Relaxed structures from a DFT study of one Xe atom in porous organosilicate glass (SiCOH) with two methyl groups to three Si (modelled as Si27C18O45H54)

They can include metastable forms, forms that only their symmetry keeps from distorting, and reference structures, such as a clean host or a free molecule. Many lattices were held, and may come from another functional. Learned potentials proposed many of the starting structures, and made any amorphous part.

A cell of the film with one added Xe (18 C, 54 H, 45 O, 27 Si and 1 Xe atoms), relaxed in r2SCAN+rVV10:
145
Lattice="12.8993 0.5674 -0.1927 0.5635 13.8189 0.6323 -0.2116 0.6282 13.1266" pbc="T T T"
H 8.171 2.712 0.029
O 0.826 2.916 0.459
H 3.842 0.436 0.609
O 10.153 6.675 0.553
C 7.604 2.094 0.731
H 6.595 2.507 0.825
O 1.099 12.304 0.809
Si 8.163 14.163 0.808
O 7.014 10.67 1.021
O 9.637 13.501 1.026
O 1.966 6.118 1.241
O 7.078 13.27 1.633
O 0.799 0.624 1.731
H 8.093 2.175 1.708
O 10.995 11.339 1.651
H 4.309 11.812 1.821
Si 0.502 2.198 1.861
O 12.401 6.653 1.946
O 11.851 3.053 2.074
Si 10.775 6.623 2.058
Si 10.641 12.861 2.115
Si 6.73 11.77 2.181
O 12.006 13.712 2.172
H 0.914 8.845 2.3
Si 0.723 12.949 2.253
Si 1.041 6.427 2.543
O 10.365 5.179 2.715
H 10.455 8.968 2.722
C 4.969 11.692 2.687
O 1.45 2.821 3.026
H 9.032 7.992 3.114
C 10.126 7.993 3.092
C 1.218 8.164 3.102
H 4.746 10.725 3.15
Si 11.175 3.909 3.284
H 2.252 8.392 3.378
O 7.725 11.437 3.431
H 2.394 11.592 3.429
H 4.738 12.478 3.414
H 0.77 10.924 3.607
C 1.346 11.855 3.588
O 9.96 12.854 3.578
O 1.506 5.4 3.723
H 7.3 2.931 3.755
H 5.686 2.246 4.011
H 0.586 8.36 3.974
O 10.158 2.974 4.11
H 10.48 7.882 4.123
Si 1.113 3.909 4.195
O 12.397 4.395 4.26
Si 8.681 12.286 4.436
C 6.629 2.505 4.505
H 12.572 1.17 4.591
H 1.254 12.328 4.569
H 11.858 13.815 4.838
H 2.38 0.56 5.04
O 7.814 13.551 4.98
H 6.413 3.288 5.239
Si 7.379 1.032 5.316
Si 10.377 1.941 5.367
O 1.917 3.556 5.535
H 9.87 10.394 5.45
C 12.226 14.506 5.6
O 8.954 1.242 5.657
H 3.904 1.102 5.767
C 9.303 11.253 5.819
C 2.851 0.886 5.974
Xe 8.613 5.887 6.166
H 8.483 10.886 6.443
H 9.966 11.852 6.453
H 12.509 13.937 6.49
O 6.638 0.716 6.728
Si 2 2.366 6.657
O 10.781 2.807 6.677
H 12.245 5.504 6.781
O 0.484 1.981 7.094
H 3.38 13.872 7.316
Si 12.061 3.204 7.591
C 12.211 5.029 7.766
O 2.768 2.994 7.938
H 8.056 3.281 7.94
Si 6.587 1.319 8.237
H 11.359 5.448 8.313
O 5.199 2.138 8.404
H 0.222 4.725 8.506
H 11.919 12.411 8.461
H 8.96 1.913 8.585
C 7.999 2.433 8.629
O 11.831 2.475 9.031
Si 3.822 2.622 9.112
H 10.287 12.383 9.16
C 11.315 12.723 9.319
H 11.318 13.818 9.351
H 4.452 4.947 9.535
H 7.87 2.826 9.644
O 7.149 13.86 9.881
O 3.216 1.386 9.984
C 4.116 4.109 10.154
H 9.509 5.828 10.219
Si 12.045 2.662 10.622
H 3.201 4.417 10.671
O 12.248 10.408 10.734
H 4.888 3.922 10.909
H 8.46 7.089 10.879
Si 12.006 12.025 10.866
O -0.028 3.491 11.038
C 9.124 6.263 11.148
H 3.589 7.353 11.12
H 7.38 9.126 11.127
H 9.78 3.456 11.155
H 9.916 1.698 11.336
O 0.071 0.906 11.394
O 0.53 12.141 11.44
Si 6.922 13.513 11.434
C 10.432 2.65 11.506
O 11.28 8.076 11.508
H 8.524 5.503 11.658
O 7.6 12.085 11.74
O 5.35 13.423 11.794
Si 12.271 9.289 11.907
H 5.821 9.504 11.868
O 1.214 5.584 12.039
Si 4.008 14.325 11.967
C 6.884 9.353 12.076
O 10.975 12.244 12.128
O 2.797 13.253 12.131
Si 10.497 6.836 12.223
C 3.534 7.226 12.205
Si 0.115 4.44 12.337
O 0.868 8.188 12.341
O 7.602 14.685 12.344
Si 1.205 13.264 12.38
O 11.572 5.642 12.488
H 4.186 6.393 12.485
H 10.566 2.763 12.588
H 4.42 2.279 12.726
H 3.922 8.134 12.675
H 6.991 8.487 12.737
C 3.548 1.62 12.798
Si 1.813 6.927 12.753
Si 7.617 10.861 12.813
H 2.656 2.254 12.855
O 9.172 10.591 13.201
O 11.731 10.005 13.278
Si 10.646 11.219 13.349

A cell of the film with one added Xe (18 C, 54 H, 45 O, 27 Si and 1 Xe atoms), relaxed in r2SCAN+rVV10:
145
Lattice="12.8993 0.5674 -0.1927 0.5635 13.8189 0.6323 -0.2116 0.6282 13.1266" pbc="T T T"
H 8.141 2.74 0.123
Si 7.597 0.363 0.232
O 0.845 2.91 0.477
H 3.878 0.438 0.645
O 10.204 6.706 0.618
C 7.59 2.101 0.821
O 1.102 12.293 0.824
H 6.577 2.499 0.931
O 7.049 10.663 1.037
O 9.639 13.522 1.06
O 2.013 6.065 1.256
O 0.804 0.613 1.741
O 10.973 11.336 1.669
O 7.084 13.262 1.671
H 8.09 2.173 1.793
H 4.327 11.766 1.822
Si 0.521 2.189 1.878
O 12.458 6.671 1.998
O 11.875 3.058 2.097
Xe 6.528 5.925 2.101
Si 10.832 6.644 2.119
Si 10.639 12.861 2.14
Si 6.745 11.754 2.201
O 12.012 13.698 2.194
H 1.053 8.822 2.309
Si 0.728 12.937 2.269
Si 1.113 6.404 2.569
C 4.981 11.65 2.693
O 10.418 5.198 2.765
H 10.597 8.98 2.841
O 1.481 2.797 3.04
C 1.352 8.14 3.111
H 9.101 8.076 3.105
H 4.771 10.675 3.145
C 10.192 8.014 3.16
Si 11.212 3.911 3.318
H 2.399 8.335 3.361
H 2.399 11.57 3.432
H 4.732 12.427 3.423
O 7.733 11.42 3.455
H 0.772 10.916 3.628
C 1.355 11.842 3.601
O 9.963 12.851 3.606
H 7.263 2.874 3.737
O 1.565 5.371 3.748
H 0.746 8.365 3.994
H 5.65 2.241 4.112
O 10.186 2.98 4.136
Si 1.158 3.882 4.217
H 10.469 7.854 4.207
O 12.444 4.376 4.29
C 6.63 2.483 4.538
Si 8.693 12.263 4.462
H 12.592 1.17 4.627
H 1.275 12.32 4.581
H 11.879 13.818 4.859
O 7.824 13.517 5.027
H 2.387 0.498 5.157
Si 7.39 1.012 5.344
H 6.486 3.288 5.266
Si 10.39 1.939 5.387
H 9.873 10.339 5.416
O 1.966 3.519 5.551
C 12.243 14.506 5.626
O 8.967 1.235 5.664
C 9.323 11.196 5.816
H 3.909 1.048 5.882
C 2.851 0.851 6.084
H 8.504 10.82 6.436
H 10 11.767 6.461
H 12.518 13.932 6.517
Si 2.006 2.36 6.707
O 10.775 2.804 6.704
O 6.658 0.709 6.763
H 12.248 5.509 6.821
O 0.478 2.005 7.122
H 3.363 13.862 7.454
Si 12.049 3.21 7.622
C 12.168 5.036 7.805
H 8.002 3.344 7.882
O 2.753 3.015 7.988
Si 6.593 1.354 8.254
H 11.279 5.44 8.301
O 5.183 2.14 8.405
H 11.924 12.369 8.48
H 8.951 2.025 8.567
C 7.976 2.518 8.601
H 0.141 4.748 8.594
O 11.826 2.47 9.057
Si 3.826 2.637 9.143
H 10.298 12.341 9.194
C 11.326 12.688 9.339
H 11.321 13.784 9.357
H 7.843 2.943 9.603
H 4.487 4.955 9.564
O 7.188 13.924 9.931
O 3.224 1.405 10.024
C 4.148 4.119 10.183
H 9.462 5.878 10.293
Si 12.038 2.657 10.649
H 3.24 4.432 10.708
O 12.286 10.398 10.775
H 4.924 3.92 10.931
Si 12.032 12.015 10.889
H 8.435 7.122 11.023
O -0.041 3.49 11.064
H 3.584 7.355 11.115
H 7.354 9.232 11.052
H 9.776 3.452 11.182
C 9.111 6.292 11.244
O 0.073 0.906 11.42
H 9.904 1.693 11.357
O 0.554 12.146 11.447
C 10.424 2.643 11.531
O 11.311 8.069 11.549
Si 6.943 13.566 11.476
O 7.028 0.926 11.768
H 8.533 5.519 11.761
H 5.809 9.616 11.819
O 7.647 12.152 11.787
O 5.368 13.443 11.816
O 1.214 5.579 12.046
Si 12.3 9.283 11.953
C 6.869 9.429 12.013
Si 4.022 14.339 12.002
C 3.55 7.202 12.197
O 11.007 12.241 12.154
O 2.811 13.267 12.162
Si 10.518 6.847 12.284
Si 0.119 4.436 12.361
H 4.198 6.355 12.443
O 0.895 8.182 12.399
Si 1.217 13.266 12.399
O 11.58 5.638 12.536
H 10.556 2.751 12.614
H 6.955 8.534 12.636
H 3.961 8.093 12.682
C 3.567 1.627 12.838
H 4.432 2.295 12.758
Si 1.837 6.905 12.771
Si 7.639 10.888 12.811
H 2.67 2.251 12.908
O 9.191 10.575 13.183
O 11.751 10.006 13.317
Si 10.658 11.212 13.367

A cell of the film with one added Xe (18 C, 54 H, 45 O, 27 Si and 1 Xe atoms), relaxed in r2SCAN+rVV10:
145
Lattice="12.5733 0.129 0.0919 0.1428 13.7754 0.4231 0.101 0.4051 12.913" pbc="T T T"
C 9.482 1.609 0.212
Si 7.742 1.067 0.361
O 0.319 2.316 0.461
H 10.006 5.348 0.473
Si 2.015 6.023 0.586
O 0.367 8.822 0.723
O 0.484 5.542 0.87
O 6.845 2.254 1.039
H 10.713 3.827 1.036
H 9.928 1.788 1.194
Si 5.265 2.472 1.342
Si 11.431 8.579 1.304
C 10.4 4.824 1.351
O 2.724 10.704 1.369
O 6.087 11.509 1.353
O 2.104 0.85 1.696
O 7.798 13.521 1.719
Si 0.654 1.543 1.832
H 3.8 7.045 1.946
Si 10.05 11.212 1.916
O 4.716 1.077 1.993
Si 11.834 5.738 2.032
H 9.591 4.721 2.08
H 5.341 4.819 2.09
C 2.762 6.738 2.11
O 10.778 9.789 2.126
O 12.092 0.56 2.198
O 11.454 7.303 2.282
O 8.487 11.046 2.261
Si 7.25 12.12 2.317
H 2.188 7.626 2.397
C 5.005 3.867 2.512
Si 3.382 0.398 2.58
H 3.939 3.959 2.743
H 2.74 6.036 2.949
Si 2.972 11.131 2.911
O 10.72 12.243 2.94
O 3.709 12.579 2.942
O 0.691 2.594 3.058
H 7.967 2.805 3.189
Xe 7.709 7.442 3.157
H 4.961 9.74 3.273
H 5.542 3.698 3.45
O 12.329 5.16 3.476
O 1.517 11.27 3.64
Si 11.376 13.487 3.694
H 3.498 8.918 3.84
C 4.005 9.885 3.785
O 10.048 0.618 3.887
O 3.161 0.867 4.113
Si 12.375 3.676 4.108
C 6.754 12.343 4.071
O 10.862 3.115 4.188
H 6.009 13.134 4.18
C 8.074 2.617 4.261
H 7.316 1.878 4.545
H 6.36 11.425 4.514
H 7.65 12.636 4.632
Si 9.758 2.015 4.662
H 7.861 3.548 4.797
H 4.21 10.216 4.809
O 12.322 12.976 4.9
Si 0.968 11.797 5.084
O 0.471 3.603 5.481
Si 2.714 0.298 5.575
H 12.186 9.962 5.715
O 2.169 12.607 5.83
C 0.408 10.394 6.126
O 1.615 1.314 6.189
O 9.928 1.761 6.255
H 1.235 9.705 6.323
H 5.114 13.327 6.539
Si 0.897 2.653 6.742
H 4.645 1.121 6.862
H 10.263 4.758 7.054
C 4.35 13.919 7.055
H 12.598 10.873 7.182
H 2.962 3.83 7.314
H 9.158 12.903 7.293
O 12.124 2.342 7.634
Si 10.494 2.389 7.648
C 2.033 3.59 7.842
C 9.9 4.118 7.866
H 8.806 4.155 7.866
H 10.756 12.526 7.936
H 4.124 13.418 7.998
H 1.586 4.534 8.17
C 9.693 12.586 8.194
H 9.35 11.584 8.47
H 2.291 3.013 8.736
O 9.961 1.44 8.847
H 10.25 4.543 8.812
H 0.596 13.52 8.968
H 10.442 8.334 9.076
H 1.78 12.222 9.241
H 2.277 13.924 9.308
H 4.911 1.414 9.57
C 1.472 13.225 9.556
Si 9.411 13.774 9.571
H 4.724 3.927 9.842
O 7.816 13.975 9.831
H 12.484 3.825 9.876
H 3.667 5.346 9.945
C 10.19 8.046 10.101
H 4.629 13.471 10.127
C 4.952 0.537 10.223
H 10.481 7 10.239
H 9.104 8.117 10.22
C 4.356 4.711 10.511
H 5.212 5.324 10.813
C 12.192 3.79 10.929
H 11.167 3.413 10.98
O 10.07 13.248 10.964
H 4.354 0.747 11.116
O 10.615 10.674 11.108
Si 6.823 13.902 11.122
O 12.679 8.992 11.154
H 12.215 4.808 11.334
Si 11.05 9.117 11.309
O 0.596 1.028 11.365
Si 1.108 13.291 11.357
O 2.307 3.027 11.521
H 6.834 9.364 11.519
O 6.912 12.394 11.742
O 7.21 1.177 11.812
Si 0.764 2.582 11.784
Si 10.859 12.126 11.793
O 12.438 12.437 11.818
O 2.263 10.16 11.909
Si 3.529 3.993 11.987
Si 1.243 8.957 12.22
O 2.374 12.777 12.246
O 2.064 7.565 12.32
O 4.566 11.339 12.291
H 9.637 2.942 12.55
H 10.186 1.257 12.615
C 6.875 9.694 12.562
Si 3.012 11.364 12.702
Si 6.13 11.366 12.726
O 4.584 3.121 12.854
O 10.681 8.679 12.853
H 7.922 9.691 12.884
O 2.96 5.17 12.953
H 6.335 8.961 13.17
O 10.31 12.123 13.307

A cell of the film with one added Xe (18 C, 54 H, 45 O, 27 Si and 1 Xe atoms), relaxed in r2SCAN+rVV10:
145
Lattice="12.5733 0.129 0.0919 0.1428 13.7754 0.4231 0.101 0.4051 12.913" pbc="T T T"
Si 7.797 1.099 0.324
C 9.553 1.619 0.312
O 2.631 4.592 0.292
O 0.176 2.252 0.53
H 9.81 5.591 0.627
Si 1.877 5.937 0.764
O 0.482 8.84 0.765
O 6.87 2.304 0.919
O 0.289 5.612 0.97
H 9.928 1.79 1.325
Si 5.315 2.522 1.324
H 10.338 4.055 1.338
Si 11.521 8.746 1.347
O 2.861 10.634 1.313
O 6.169 11.455 1.352
C 10.15 5.111 1.551
O 2.237 1.148 1.679
Si 10.102 11.383 1.736
O 7.743 13.573 1.691
Si 0.753 1.723 1.937
H 5.476 4.886 1.995
O 4.818 1.152 2.071
O 10.967 10.062 2.079
Si 11.675 5.926 2.164
H 3.659 6.859 2.196
H 9.341 5.173 2.286
C 2.601 6.608 2.32
O 8.608 11.178 2.301
Si 7.289 12.153 2.312
O 11.433 7.525 2.395
O 10.809 12.653 2.417
C 5.128 3.957 2.458
Si 3.431 0.492 2.555
H 2.065 7.521 2.602
O 12.414 0.685 2.653
H 4.073 4.087 2.719
Si 3.015 11.183 2.823
O 3.652 12.678 2.764
O 0.817 2.946 2.995
H 8.068 2.82 3.053
H 2.512 5.896 3.146
H 5.043 9.892 3.331
H 5.692 3.803 3.382
O 1.524 11.259 3.477
O 12.159 5.337 3.607
Si 11.41 13.487 3.648
C 4.072 10.044 3.81
O 10.081 0.577 3.898
H 3.583 9.069 3.909
O 3.17 0.818 4.118
C 8.141 2.632 4.128
O 10.947 3.066 4.083
Si 12.377 3.817 4.111
C 6.764 12.347 4.062
H 5.868 12.959 4.168
H 7.368 1.901 4.39
H 6.591 11.379 4.541
Si 9.806 2.023 4.59
H 7.586 12.84 4.596
H 7.918 3.567 4.654
H 4.243 10.438 4.818
O 12.045 12.512 4.77
Si 0.891 11.623 4.934
Xe 9.289 9.321 5.403
Si 2.557 0.251 5.518
O 0.432 3.702 5.503
H 12.612 9.507 5.492
O 1.931 12.621 5.692
C 0.621 10.121 5.953
O 1.468 1.326 6.052
O 9.933 1.859 6.195
H 1.577 9.665 6.231
H 4.898 13.214 6.618
Si 0.862 2.677 6.704
H 4.367 0.935 7.046
H 12.653 10.487 6.967
H 10.253 4.838 7.089
H 9.054 12.987 7.107
C 4.091 13.764 7.114
H 3.014 3.707 7.268
O 12.099 2.409 7.63
Si 10.47 2.453 7.612
H 10.719 12.669 7.592
C 2.083 3.499 7.805
H 8.779 4.218 7.855
C 9.872 4.174 7.872
C 9.681 12.663 7.943
H 3.779 13.182 7.984
H 1.696 4.454 8.177
H 9.412 11.632 8.195
H 2.322 2.877 8.674
O 9.924 1.465 8.77
H 10.21 4.566 8.836
H 0.427 13.606 9.076
H 10.537 7.992 9.208
H 1.6 12.273 9.166
H 2.137 13.956 9.335
Si 9.452 13.749 9.411
C 1.334 13.252 9.579
H 5.032 1.52 9.693
O 7.873 13.879 9.772
H 12.512 3.682 9.909
H 4.49 4.178 9.946
H 4.737 13.576 10.043
C 5.059 0.572 10.24
H 3.302 5.471 10.192
C 10.286 7.827 10.261
H 9.201 7.91 10.369
H 10.58 6.806 10.523
C 4.073 4.87 10.684
O 10.243 13.152 10.7
H 11.13 3.142 10.867
C 12.124 3.595 10.928
O 10.714 10.56 10.926
H 4.872 5.547 11.002
H 4.451 0.687 11.144
O 0.198 8.753 11.124
Si 6.929 13.889 11.098
Si 11.142 9.04 11.331
H 12.03 4.6 11.354
Si 1.089 13.186 11.4
O 0.579 0.881 11.535
H 6.937 9.33 11.515
O 2.226 2.929 11.631
Si 10.878 12.017 11.629
O 7.401 1.183 11.728
O 7.002 12.401 11.76
Si 0.686 2.459 11.873
O 2.408 10.006 11.894
O 12.451 12.294 11.882
Si 3.379 3.963 12.125
O 4.674 11.296 12.236
O 2.421 12.64 12.16
Si 1.338 8.867 12.278
O 2.096 7.447 12.47
C 7.007 9.684 12.548
Si 3.118 11.264 12.64
H 9.777 2.951 12.658
Si 6.229 11.341 12.712
H 10.284 1.255 12.765
H 8.066 9.723 12.827
O 4.551 3.132 12.878
O 10.755 8.814 12.916
O 10.119 12.019 13.053
H 6.515 8.949 13.193

A cell of the film with one added Xe (18 C, 54 H, 45 O, 27 Si and 1 Xe atoms), relaxed in r2SCAN+rVV10:
145
Lattice="12.5733 0.129 0.0919 0.1428 13.7754 0.4231 0.101 0.4051 12.913" pbc="T T T"
O 2.628 4.587 0.345
Si 7.81 1.072 0.351
C 9.573 1.571 0.373
O 0.168 2.266 0.523
H 9.795 5.586 0.631
Si 1.862 5.935 0.79
O 0.477 8.829 0.766
O 6.885 2.29 0.923
O 0.273 5.603 0.975
Si 5.325 2.531 1.299
H 10.317 4.045 1.334
Si 11.514 8.741 1.345
O 2.859 10.612 1.303
O 6.184 11.411 1.341
H 9.921 1.76 1.393
C 10.133 5.1 1.553
O 2.222 1.156 1.675
O 7.721 13.55 1.712
Si 10.098 11.373 1.755
Si 0.74 1.734 1.93
O 4.804 1.154 2.015
H 5.505 4.883 1.997
O 10.97 10.055 2.086
Si 11.656 5.917 2.166
H 3.625 6.862 2.242
H 9.323 5.162 2.287
O 8.611 11.164 2.334
Si 7.28 12.12 2.321
C 5.142 3.954 2.449
C 2.565 6.613 2.352
O 11.412 7.516 2.386
O 10.809 12.643 2.431
Si 3.429 0.491 2.524
O 12.395 0.699 2.64
H 2.028 7.526 2.63
H 4.086 4.093 2.701
O 3.641 12.678 2.718
Si 3.003 11.184 2.806
O 0.804 2.952 2.995
H 8.059 2.823 3.076
H 2.463 5.899 3.175
H 5.018 9.884 3.34
H 5.696 3.783 3.376
O 1.509 11.274 3.454
O 12.141 5.335 3.614
Si 11.406 13.496 3.651
C 4.047 10.053 3.814
O 10.069 0.578 3.898
H 3.547 9.084 3.92
O 3.206 0.799 4.097
O 10.94 3.063 4.105
Si 12.368 3.817 4.119
C 6.724 12.3 4.062
C 8.134 2.632 4.151
H 5.796 12.867 4.155
H 7.36 1.902 4.412
H 6.591 11.328 4.543
Si 9.798 2.017 4.605
H 7.512 12.836 4.604
H 7.914 3.566 4.68
H 4.218 10.455 4.818
O 12.058 12.543 4.78
Si 0.894 11.631 4.921
Si 2.584 0.241 5.496
O 0.435 3.696 5.507
H 12.501 9.57 5.493
O 1.959 12.608 5.674
C 0.596 10.128 5.93
O 1.495 1.321 6.016
H 1.53 9.6 6.141
O 9.93 1.834 6.208
H 4.912 13.191 6.627
Si 0.879 2.656 6.691
H 4.387 0.928 7.032
H 10.375 4.803 6.975
H 12.703 10.515 6.979
H 9.129 12.984 7.135
C 4.106 13.757 7.107
H 3.023 3.701 7.263
Si 10.496 2.449 7.606
O 12.124 2.357 7.615
H 10.797 12.731 7.641
C 2.095 3.475 7.799
C 9.967 4.201 7.796
H 8.877 4.295 7.777
C 9.757 12.69 7.981
H 3.777 13.189 7.981
H 1.699 4.42 8.185
H 9.525 11.651 8.241
H 2.343 2.844 8.66
H 10.326 4.631 8.735
O 9.928 1.508 8.793
H 0.384 13.568 9.098
H 10.544 8.057 9.185
H 1.557 12.233 9.184
H 2.098 13.918 9.316
Si 9.481 13.779 9.438
C 1.3 13.218 9.587
H 5.078 1.567 9.725
O 7.896 13.884 9.78
H 12.513 3.659 9.893
H 4.477 4.34 9.961
H 4.756 13.632 10.034
H 3.129 5.468 10.199
C 10.281 7.878 10.232
C 5.088 0.606 10.251
H 9.196 7.972 10.332
H 10.558 6.849 10.48
C 3.971 4.974 10.695
O 10.266 13.193 10.74
H 11.138 3.109 10.854
C 12.126 3.577 10.912
O 10.737 10.593 10.932
Xe 7.818 4.832 11.039
H 4.669 5.753 11.013
O 0.198 8.747 11.125
Si 6.948 13.889 11.105
H 4.477 0.712 11.154
H 12.013 4.586 11.326
Si 11.144 9.062 11.326
Si 1.095 13.182 11.416
O 0.618 0.887 11.539
H 6.922 9.326 11.459
O 2.234 2.95 11.646
O 7.439 1.162 11.746
Si 10.883 12.039 11.66
O 6.999 12.394 11.75
Si 0.697 2.467 11.871
O 2.407 9.99 11.889
O 12.452 12.314 11.942
Si 3.373 4.001 12.136
O 4.679 11.27 12.229
O 2.437 12.625 12.151
Si 1.336 8.854 12.282
O 2.091 7.433 12.484
C 7.016 9.665 12.496
Si 3.124 11.245 12.632
H 9.829 2.889 12.704
Si 6.237 11.318 12.695
O 4.588 3.185 12.839
H 8.08 9.696 12.753
H 10.307 1.19 12.862
O 10.747 8.829 12.907
H 6.534 8.922 13.14
O 10.1 12.015 13.072

A cell of the film with one added Xe (18 C, 54 H, 45 O, 27 Si and 1 Xe atoms), relaxed in r2SCAN+rVV10:
145
Lattice="12.5733 0.129 0.0919 0.1428 13.7754 0.4231 0.101 0.4051 12.913" pbc="T T T"
Si 7.798 1.086 0.324
C 9.556 1.602 0.305
O 2.636 4.582 0.305
O 0.183 2.234 0.522
H 9.815 5.561 0.618
Si 1.878 5.926 0.773
O 0.477 8.828 0.769
O 6.877 2.294 0.921
O 0.288 5.601 0.963
H 9.936 1.773 1.317
Si 5.321 2.52 1.325
H 10.344 4.029 1.336
Si 11.516 8.729 1.347
O 2.865 10.642 1.306
O 6.165 11.449 1.338
C 10.153 5.085 1.544
O 2.238 1.125 1.677
Si 10.097 11.364 1.736
O 7.745 13.561 1.69
Si 0.754 1.703 1.93
H 5.493 4.888 1.966
O 4.819 1.156 2.08
O 10.96 10.042 2.083
Si 11.674 5.908 2.158
H 3.644 6.847 2.224
H 9.342 5.148 2.276
C 2.586 6.591 2.338
O 8.599 11.158 2.29
Si 7.285 12.139 2.304
C 5.146 3.967 2.445
O 11.424 7.504 2.391
O 10.799 12.634 2.423
Si 3.436 0.487 2.56
O 12.409 0.666 2.641
H 2.045 7.5 2.622
H 4.094 4.104 2.714
Si 3.023 11.18 2.819
O 3.67 12.672 2.773
O 0.817 2.925 2.99
H 8.078 2.811 3.059
H 2.492 5.874 3.159
H 5.04 9.868 3.321
H 5.719 3.823 3.365
O 1.532 11.262 3.472
O 12.164 5.319 3.6
Si 11.408 13.471 3.648
C 4.07 10.027 3.799
O 10.083 0.563 3.903
H 3.571 9.057 3.892
O 3.168 0.817 4.121
C 8.148 2.62 4.134
O 10.953 3.052 4.092
Si 12.384 3.802 4.108
C 6.764 12.33 4.055
H 5.889 12.973 4.164
H 7.374 1.888 4.39
H 6.556 11.366 4.526
Si 9.811 2.009 4.597
H 7.601 12.791 4.594
H 7.923 3.553 4.662
H 4.244 10.413 4.81
O 12.047 12.498 4.769
Si 0.897 11.615 4.931
Xe 9.315 9.329 5.433
Si 2.561 0.245 5.521
O 0.447 3.694 5.497
H 12.642 9.489 5.469
O 1.931 12.616 5.692
C 0.633 10.108 5.943
O 1.478 1.32 6.066
O 9.939 1.844 6.202
H 1.589 9.662 6.236
H 4.9 13.193 6.605
Si 0.871 2.676 6.707
H 12.646 10.465 6.948
H 4.383 0.913 7.043
H 10.212 4.826 7.084
H 9.042 12.99 7.106
C 4.1 13.746 7.109
H 3.025 3.699 7.281
Si 10.475 2.445 7.616
O 12.104 2.416 7.63
H 10.707 12.66 7.58
C 2.086 3.504 7.809
H 8.764 4.186 7.883
C 9.859 4.159 7.878
C 9.671 12.66 7.938
H 3.789 13.162 7.978
H 1.701 4.465 8.165
H 9.397 11.63 8.188
H 2.312 2.89 8.688
O 9.942 1.453 8.776
H 10.209 4.562 8.833
H 0.424 13.591 9.061
H 10.564 7.973 9.203
H 1.596 12.257 9.151
H 2.133 13.941 9.312
Si 9.454 13.742 9.41
C 1.332 13.237 9.561
H 5.03 1.528 9.702
O 7.875 13.884 9.769
H 12.509 3.703 9.914
H 4.545 4.215 9.974
H 4.742 13.584 10.02
C 5.059 0.571 10.233
H 3.304 5.464 10.191
C 10.293 7.818 10.251
H 9.207 7.915 10.339
H 10.57 6.795 10.525
C 4.083 4.89 10.701
O 10.237 13.135 10.699
H 11.135 3.133 10.866
C 12.124 3.596 10.931
O 10.728 10.549 10.925
H 4.848 5.596 11.041
H 4.446 0.668 11.135
O 0.202 8.731 11.129
Si 6.927 13.885 11.092
Si 11.147 9.026 11.33
H 12.02 4.594 11.372
Si 1.093 13.182 11.384
O 0.594 0.883 11.509
H 6.946 9.323 11.502
O 2.233 2.936 11.624
Si 10.882 12.006 11.628
O 7.395 1.174 11.73
O 6.999 12.393 11.745
Si 0.694 2.457 11.863
O 2.402 10 11.897
O 12.452 12.298 11.877
Si 3.387 3.963 12.129
O 2.425 12.634 12.142
O 4.673 11.283 12.223
Si 1.339 8.854 12.285
O 2.107 7.441 12.483
C 7.01 9.676 12.537
Si 3.119 11.259 12.631
H 9.779 2.933 12.65
Si 6.228 11.332 12.699
H 10.283 1.237 12.755
H 8.067 9.716 12.821
O 4.556 3.124 12.877
O 10.752 8.8 12.912
O 10.125 12.001 13.053
H 6.515 8.94 13.178
